Relaxed surfaces of La3RuFN4 (I4/mcm)

Miller indices refer to the conventional cell with roughly a = 6.8 Å, c = 11.9 Å. A slab's termination, or an adsorbate's site, needn't be the most stable one. Unless it was free, the lattice is the bulk crystal's, which may come from another functional.

A (101) slab (8 F, 24 La, 32 N and 8 Ru atoms), relaxed in r2SCAN+rVV10 with the first 30 atoms held:
72
Lattice="7.5952 0 0 -1.617 12.0783 0 0 0 27.4521" pbc="T T F"
La 0.494 6.016 11.778
La 3.483 12.055 11.778
N 5.699 5.817 12.034
N 1.093 11.856 12.034
La 2.303 2.619 12.262
Ru 3.798 5.639 12.262
La 5.292 8.659 12.262
Ru -0.808 11.678 12.262
N 7.392 1.22 12.491
N 2.786 7.259 12.491
La 6.101 3.241 12.746
La 1.495 9.28 12.746
F 4.606 1.48 13.726
N 0.686 4.539 13.675
F 0 7.519 13.726
N 3.676 10.578 13.675
N 3.92 4.459 13.777
N -0.686 10.499 13.777
La 6.101 5.758 14.706
La 1.495 11.797 14.706
N 1.82 1.739 14.961
N 4.81 7.778 14.961
La 6.909 0.34 15.19
Ru 0.808 3.359 15.19
La 2.303 6.379 15.19
Ru 3.798 9.398 15.19
N 6.502 3.181 15.418
N 1.896 9.221 15.418
La 4.112 2.982 15.674
La -0.494 9.022 15.674
F 3.206 6.105 7.971
N 4.104 3.359 8.317
N -0.539 9.508 8.322
La 1.763 4.319 8.752
La 4.719 10.248 8.785
N 4.709 0.245 9.139
N 0.048 6.275 9.154
Ru 3.871 1.97 9.371
Ru -0.722 8.049 9.379
La 5.235 5.369 9.545
N 1.911 1.819 9.637
La 0.639 11.279 9.629
La 7.108 1.53 9.838
La 2.526 7.555 9.767
N 4.905 7.959 9.751
F -0.134 3.821 10.592
F 2.82 9.88 10.569
N 5.726 11.276 10.579
N 2.679 5.136 10.688
N 4.699 2.418 11.025
N 0.106 8.515 11.003
N 4.5 0.483 16.45
N -0.093 6.58 16.427
N 1.927 3.862 16.764
F 4.74 5.177 16.86
N 4.859 9.8 16.873
F 0.169 11.197 16.883
La 5.094 7.468 17.614
N 7.296 1.039 17.701
La 2.08 1.443 17.685
N 2.696 7.179 17.816
La 2.351 9.798 17.823
La 6.966 3.629 17.907
Ru 5.328 0.95 18.073
Ru 0.735 7.028 18.081
N 4.558 2.723 18.298
N -0.103 8.753 18.313
La 2.843 4.679 18.7
La 5.865 10.829 18.668
N 0.502 5.639 19.135
N 3.528 11.569 19.13
F 1.4 2.893 19.481

A (110) slab (12 F, 36 La, 48 N and 12 Ru atoms), relaxed in r2SCAN+rVV10 with the first 42 atoms held:
108
Lattice="7.5952 0 0 3.2339 14.8423 0 0 0 29.9344" pbc="T T F"
N 1.82 4.526 12.585
N 4.403 6.606 12.585
N 3.437 11.947 12.585
N 6.02 14.027 12.585
La 6.101 1.855 12.761
La 7.718 9.276 12.761
F 0 0 13.549
La 2.303 1.855 13.549
F 4.606 3.711 13.549
La 6.909 5.566 13.549
F 1.617 7.421 13.549
La 3.92 9.276 13.549
F 6.223 11.132 13.549
La 8.526 12.987 13.549
La 3.112 5.566 14.336
La 4.728 12.987 14.336
N 4.81 0.815 14.513
N 7.392 2.895 14.513
N 6.426 8.236 14.513
N 9.009 10.317 14.513
Ru 3.798 0 15.931
N 1.896 0.289 15.931
La 7.101 0.613 15.931
La 5.1 3.097 15.931
N 2.71 3.421 15.931
Ru 0.808 3.711 15.931
N 5.293 5.501 15.931
N 8.526 5.63 15.931
Ru 5.415 7.421 15.931
N 3.513 7.711 15.931
La 8.718 8.034 15.931
La 6.717 10.519 15.931
N 4.327 10.842 15.931
Ru 2.425 11.132 15.931
N 6.909 12.922 15.931
N 10.143 13.051 15.931
N 4.81 0.815 17.35
N 7.392 2.895 17.35
N 6.426 8.236 17.35
N 9.009 10.317 17.35
La 3.112 5.566 17.526
La 4.728 12.987 17.526
La 3.086 5.546 8.083
La 4.703 12.967 8.083
N 4.595 0.642 8.257
N 6.212 8.063 8.257
F 0.294 0.247 8.467
F 4.909 3.945 8.467
F 1.911 7.669 8.467
F 6.526 11.366 8.467
La 2.593 1.549 9.179
La 6.672 5.914 9.179
La 4.21 8.97 9.179
La 8.288 13.335 9.179
La 6.087 1.844 9.269
La 7.704 9.265 9.269
N 1.799 4.51 9.603
N 3.416 11.931 9.603
N 4.247 6.48 9.778
N 5.863 13.901 9.778
N 4.099 1.99 11.076
N 7.423 7.292 11.076
N 5.716 9.411 11.076
N 9.04 14.713 11.076
N 0.804 1.818 11.219
Ru 0.812 3.713 11.164
N 6.554 4.109 11.219
La 4.137 4.337 11.164
La 2.13 6.83 11.164
N 2.421 9.239 11.219
Ru 2.428 11.134 11.164
N 8.171 11.53 11.219
La 5.754 11.758 11.164
La 3.747 14.251 11.164
Ru 3.829 0.025 11.265
Ru 5.446 7.447 11.265
La 2.394 1.742 18.272
F 4.504 3.694 18.341
La 6.817 5.678 18.271
F 9.172 7.323 18.342
La 4.011 9.163 18.272
F 6.121 11.115 18.341
La 8.434 13.099 18.271
F 10.789 14.744 18.342
La 6.071 1.831 19.181
N 4.454 6.648 19.212
La 7.688 9.252 19.181
N 6.071 14.069 19.212
N 1.991 4.662 19.725
N 3.608 12.083 19.725
N 0.771 1.82 20.361
N 3.84 1.85 20.379
N 6.549 4.076 20.362
N 7.23 7.068 20.378
N 2.388 9.241 20.361
N 5.457 9.271 20.379
N 8.166 11.497 20.362
N 8.846 14.489 20.378
Ru 8.297 3.624 20.508
Ru 9.914 11.045 20.508
Ru 3.81 0.01 20.704
Ru 5.427 7.431 20.704
La 4.266 4.261 20.894
La 2.083 6.971 20.893
La 5.883 11.682 20.894
La 3.7 14.392 20.893
N 4.402 6.607 21.924
N 6.019 14.028 21.924

A (111) slab (10 F, 30 La, 40 N and 10 Ru atoms), relaxed in r2SCAN+rVV10 with the first 32 atoms held:
90
Lattice="9.5296 0 0 -4.7648 12.7531 0 0 0 26.6893" pbc="T T F"
N 7.147 3.588 11.409
N 5.729 0.648 11.754
N 8.566 0.648 11.754
N -2.382 9.795 11.831
La 2.382 5.192 11.865
Ru 2.382 1.853 12.24
Ru 7.147 1.853 12.24
La 0 8.23 12.24
La 4.765 8.23 12.24
N -2.382 6.664 12.648
La 2.382 11.267 12.614
N 0.964 3.058 12.725
N 3.801 3.058 12.725
N 2.382 0.118 13.07
La -0.787 4.596 13.345
La 5.552 4.596 13.345
F 0 10.973 13.345
F 4.765 10.973 13.345
N 2.382 9.075 13.619
N 7.147 2.528 14.041
N 0.964 6.134 13.964
N 3.801 6.134 13.964
La -2.382 10.679 14.075
La 0 0.963 14.45
La 4.765 0.963 14.45
Ru -2.382 7.34 14.45
Ru 2.382 7.34 14.45
La 2.382 4 14.824
N -0.964 8.545 14.935
N 5.729 8.545 14.935
N 2.382 12.151 14.858
N 7.147 5.604 15.28
Ru 7.101 3.561 8.144
F 0.165 12.309 8.222
La 2.481 0.155 8.27
N 2.079 8.224 8.33
N -0.871 4.333 8.54
La -0.043 9.677 8.462
N 5.637 4.508 8.574
La 4.077 6.371 8.713
N 6.93 1.91 8.847
La 0.748 6.225 8.845
F 0.057 0.258 8.85
N -2.22 10.879 9.193
N 2.517 4.894 9.5
La 2.38 12.48 9.52
N 5.72 7.85 9.828
N -0.906 7.893 9.808
Ru 2.4 8.991 10.045
Ru -2.494 9.044 10.06
N 2.574 1.113 10.3
La 4.794 2.717 10.341
La 7.161 5.802 10.327
La -0.109 2.619 10.354
N 1.005 10.419 10.481
N 3.725 10.289 10.615
La -4.01 11.785 11.038
F 0.013 5.403 11.112
N 2.258 7.498 11.061
F 4.767 5.693 11.2
La -0.792 11.877 11.179
F -0.002 3.5 15.489
La 0.792 10.068 15.51
N 2.507 1.694 15.628
F 4.752 3.79 15.577
La 4.01 10.161 15.652
N -3.725 11.657 16.074
N -1.005 11.527 16.208
La -0.029 6.476 16.349
La 4.873 6.574 16.335
La 7.134 3.39 16.362
N 2.19 8.08 16.39
Ru 7.259 0.149 16.629
Ru 2.365 0.202 16.644
N 5.671 1.3 16.881
N 8.574 1.343 16.861
N 2.247 4.298 17.189
La -2.38 9.466 17.169
N 2.22 11.066 17.496
La 4.017 2.968 17.845
N -2.165 7.283 17.842
F 4.708 8.934 17.839
La 0.688 2.822 17.976
N -0.872 4.685 18.116
N 5.636 4.86 18.149
La 0.043 12.268 18.228
N 2.686 0.968 18.359
La 2.284 9.038 18.419
Ru 7.194 5.631 18.545
F -0.165 9.637 18.467

A (213) slab (10 F, 30 La, 40 N and 10 Ru atoms), relaxed in r2SCAN+rVV10 with the first 39 atoms held:
90
Lattice="7.5952 0 0 2.9891 14.7681 0 0 0 28.9125" pbc="T T F"
La 1.123 0.287 12.057
F 1.617 2.747 12.062
La 2.111 5.207 12.067
N 8.526 10.115 12.124
N 4.403 6.631 12.228
N 7.316 5.126 12.38
La 3.112 11.675 12.463
N 6.426 1.61 12.609
Ru 5.415 5.053 12.66
La 6.909 12.437 12.66
F 1.617 7.359 13.259
La 3.92 2.281 13.858
Ru 5.415 9.665 13.858
N 4.403 13.109 13.909
La 7.718 3.043 14.055
N 3.513 9.593 14.138
N 6.426 8.087 14.29
N 2.303 4.603 14.394
N 5.537 4.571 14.519
La 8.718 9.511 14.451
F 9.212 11.971 14.456
La 9.706 14.431 14.461
N 1.414 1.087 14.622
N 7.316 14.35 14.775
La 7.718 6.131 14.857
N 6.426 10.833 15.003
La 3.92 6.893 15.055
Ru 5.415 14.277 15.055
F 6.223 1.815 15.653
Ru 2.425 4.121 16.252
N 9.009 7.565 16.304
La 3.92 11.505 16.252
La 7.718 12.267 16.45
N 8.119 4.048 16.532
N 3.437 2.543 16.685
La 5.729 3.967 16.846
N 9.899 13.827 16.788
F 6.223 6.427 16.851
La 6.717 8.887 16.856
N 4.495 12.679 8.332
F 4.803 3.661 8.582
La 6.028 14.083 8.959
La 10.16 13.56 9.224
Ru 8.412 5.917 9.347
La 5.062 10.752 9.43
La 4.314 5.838 9.483
N 1.522 4.226 9.603
N 6.664 5.924 9.613
F 4.847 8.247 9.641
N 1.272 0.652 9.728
N 5.457 0.937 9.712
La 3.068 2.459 9.942
N 7.281 12.015 9.862
N 2.084 7.005 10.005
N 2.7 10.857 10.027
La 6.723 3.2 10.371
Ru 8.497 10.831 10.361
F 4.901 12.837 11.092
N 4.35 4.008 11.364
Ru 5.371 0.461 11.469
La 3.125 8.581 11.564
La 6.686 7.871 11.681
N 3.578 0.485 11.892
N 5.219 10.042 11.942
N 9.479 13.686 11.902
N 8.94 10.235 17.046
N 5.612 13.871 16.976
N 4.27 8.695 17.05
La 1.041 1.202 17.222
La 4.741 0.593 17.345
Ru 2.485 8.697 17.466
N 3.405 5.181 17.657
F 5.926 11.096 17.82
La 8.703 6.035 18.405
N 6.299 2.083 18.592
Ru 9.931 13.107 18.562
La 4.772 6.768 18.946
N 8.137 13.126 18.89
N 3.546 11.905 19.063
N 2.483 8.055 19.224
N 6.63 8.499 19.176
F 2.99 0.977 19.255
La 3.562 3.355 19.362
N 5.723 4.691 19.546
La 5.782 13.187 19.471
Ru 7.054 3.361 19.613
N 1.194 3.788 19.662
La 8.323 10.357 19.686
La 4.847 9.871 19.938
N 6.393 11.256 20.559
